Relaxed crystal structures

Ga2O3 (Cmc21), relaxed in HSE06:
{"group": "Cmc2_1", "cell": {"a": 9.983, "b": 5.708, "c": 5.105}, "sites": [["Ga", "8b", 0.1649, 0.1636, 0.3], ["O", "8b", 0.2161, 0.123, 0.6464], ["O", "4a", 0, 0.2353, 0.2068]]}

GeO2 (C2/c), relaxed in HSE06:
{"group": "C2/c", "cell": {"a": 7.478, "b": 13.163, "c": 7.614, "beta": 121.05}, "sites": [["Ge", "8f", 0.1382, 0.1111, 0.0699], ["Ge", "8f", 0.5115, 0.1594, 0.5468], ["O", "4a", 0, 0, 0], ["O", "4e", 0.5, 0.107, 0.75], ["O", "8f", 0.2407, 0.1373, 0.9147], ["O", "8f", 0.329, 0.0968, 0.3267], ["O", "8f", 0.0346, 0.2099, 0.4677]]}

GeO2 (Fddd), relaxed in HSE06:
{"group": "Fddd", "origin": 1, "cell": {"a": 13.232, "b": 26.821, "c": 7.605}, "sites": [["Ge", "32h", 0.8251, 0.0576, -0.0002], ["Ge", "32h", 0.0064, 0.0824, 0.2911], ["O", "16e", 0.7644, 0, 0], ["O", "16f", 0, 0.557, 0], ["O", "32h", 0.8725, 0.0718, 0.7919], ["O", "32h", 0.92, 0.0523, 0.1575], ["O", "32h", 0.7644, 0.1031, 0.4493]]}

Ga2GeO5 (Pnma), relaxed in HSE06:
{"group": "Pbnm", "cell": {"a": 7.863, "b": 8.031, "c": 6.062}, "sites": [["Ga", "4a", 0, 0, 0], ["Ga", "4c", 0.1469, 0.3454, 0.25], ["Ge", "4c", 0.1534, 0.3399, 0.75], ["O", "4c", 0.3647, 0.4115, 0.75], ["O", "4c", 0.3624, 0.4305, 0.25], ["O", "4c", 0.4747, 0.0097, 0.75], ["O", "8d", 0.1286, 0.2199, 0.5085]]}

GeO2 (Fddd), relaxed in HSE06:
{"group": "Fddd", "origin": 1, "cell": {"a": 12.778, "b": 26.493, "c": 7.623}, "sites": [["Ge", "32h", 0.0684, 0.0555, 0.249], ["Ge", "32h", 0.2541, 0.0804, 0.5407], ["O", "16g", 0, 0, 0.2485], ["O", "16f", 0, 0.6955, 0], ["O", "32h", 0.1212, 0.0676, 0.0424], ["O", "32h", 0.1637, 0.0502, 0.4095], ["O", "32h", 0.0185, 0.1046, 0.7026]]}
